Relaxed crystal structures

Sr2(O2)F2 (C2/m), relaxed in r2SCAN:
{"group": "C2/m", "cell": {"a": 6.434, "b": 4.428, "c": 6.545, "beta": 93.75}, "sites": [["Sr", "4i", 0.1984, 0, 0.7593], ["O", "4g", 0, 0.3311, 0], ["F", "4i", 0.1843, 0, 0.3753]]}

SbOF (P41), relaxed in r2SCAN:
{"group": "P4_1", "cell": {"a": 5.126, "c": 8.082}, "sites": [["Sb", "4a", -0.0396, 0.5662, 0], ["O", "4a", 0.1263, 0.7586, 0.1796], ["F", "4a", 0.2421, 0.6379, 0.8386]]}

BiOF (Pnma), relaxed in r2SCAN:
{"group": "Pnma", "cell": {"a": 8.175, "b": 4.009, "c": 5.931}, "sites": [["Bi", "4c", 0.1034, 0.25, 0.7925], ["O", "4c", 0.8971, 0.25, 0.0298], ["F", "4c", 0.3629, 0.25, 0.9649]]}

Ti2O3F2 (C2/c), relaxed in r2SCAN:
{"group": "C2/c", "cell": {"a": 12.341, "b": 4.807, "c": 5.374, "beta": 103.59}, "sites": [["Ti", "8f", 0.143, 0.2151, 0.2863], ["O", "4e", 0, 0.1096, 0.25], ["O", "8f", 0.2975, 0.4291, 0.3779], ["F", "8f", 0.1081, 0.5596, 0.4791]]}

Ge2O3F2 (C2/c), relaxed in r2SCAN:
{"group": "C2/c", "cell": {"a": 11.586, "b": 4.651, "c": 5.288, "beta": 104.36}, "sites": [["Ge", "8f", 0.1446, 0.224, 0.286], ["O", "4e", 0, 0.0933, 0.25], ["O", "8f", 0.2937, 0.4181, 0.3733], ["F", "8f", 0.1026, 0.5753, 0.4729]]}

TaO2F (P3121), relaxed in r2SCAN:
{"group": "P3_121", "cell": {"a": 5.557, "c": 6.716}, "sites": [["Ta", "3a", 0.3674, 0, "1/3"], ["F", "3b", 0.8505, 0, "5/6"], ["O", "6c", 0.6571, 0.1477, 0.5149]]}

Ti2O3F2 (I41/amd), relaxed in r2SCAN:
{"group": "I4_1/amd", "origin": 1, "cell": {"a": 3.829, "c": 24.156}, "sites": [["Ti", "8e", 0, 0, 0.0749], ["O", "4a", 0, 0, 0], ["O", "8e", 0, 0, 0.1601], ["F", "8e", 0, 0, 0.3275]]}

Ti2O3F2 (C2/c), relaxed in PBE0:
{"group": "C2/c", "cell": {"a": 12.301, "b": 4.813, "c": 5.375, "beta": 103.29}, "sites": [["Ti", "8f", 0.1432, 0.2146, 0.2877], ["O", "4e", 0, 0.1142, 0.25], ["O", "8f", 0.2981, 0.4303, 0.3794], ["F", "8f", 0.1095, 0.5574, 0.4842]]}

Ti2O3F2 (Immm), relaxed in r2SCAN:
{"group": "Immm", "cell": {"a": 12.406, "b": 3.797, "c": 7.576}, "sites": [["Ti", "8m", 0.1576, 0, 0.2356], ["O", "4e", 0.138, 0, 0], ["O", "8m", 0.315, 0, 0.2432], ["F", "4f", 0.3493, 0.5, 0], ["F", "4i", 0, 0, 0.2683]]}

Ti2O3F2 (C2), relaxed in r2SCAN:
{"group": "C2", "cell": {"a": 12.43, "b": 4.753, "c": 5.419, "beta": 104.65}, "sites": [["Ti", "4c", 0.1562, 0.2556, 0.0453], ["Ti", "4c", 0.1466, 0.745, 0.5025], ["O", "4c", 0.1062, 0.5588, 0.2213], ["O", "4c", 0.2946, 0.4224, 0.1178], ["O", "4c", 0.294, 0.5687, 0.6245], ["F", "4c", 0.1036, 0.4301, 0.7145], ["F", "2a", 0, 0.1066, 0], ["F", "2b", 0, 0.899, 0.5]]}

Ti2O3F2 (Immm), relaxed in PBE0:
{"group": "Immm", "cell": {"a": 12.423, "b": 3.784, "c": 7.552}, "sites": [["Ti", "8m", 0.1577, 0, 0.235], ["O", "4e", 0.1386, 0, 0], ["O", "8m", 0.3139, 0, 0.2441], ["F", "4f", 0.3515, 0.5, 0], ["F", "4i", 0, 0, 0.2651]]}
